Relaxed structures: AuSn with Fe on 2 of 10 Au sites and In on 1 of 10 Sn sites

The cell and atoms relaxed within their starting symmetry. The learned potential PET-MAD chose the sites of any additives.

The crystal (Au8Fe2InSn9), relaxed in r2SCAN:
20
Lattice="6.9659 0.0098 0.0447 0.0105 7.4352 0.0163 -0.3008 -3.6994 8.484" pbc="T T T"
Au 6.92 0.07 0.128
Sn 2.483 1.231 0.839
Sn 5.802 2.496 1.012
Fe 4.803 0.01 1.716
Au 1.289 3.75 1.794
Sn 3.899 4.97 2.541
Sn 0.111 6.19 2.651
Au 2.704 -0.018 3.32
Fe 6.169 3.703 3.461
Sn 5.15 1.224 4.16
Sn 1.557 2.51 4.267
Au 4.063 3.659 5.071
Au 0.614 0.022 5.158
Sn 6.407 -2.485 5.896
In 3.009 -1.244 5.898
Au 5.335 0.027 6.825
Au 1.841 3.751 6.799
Sn 0.715 1.282 7.712
Sn 4.247 2.555 7.749
Au 3.115 0.039 8.468
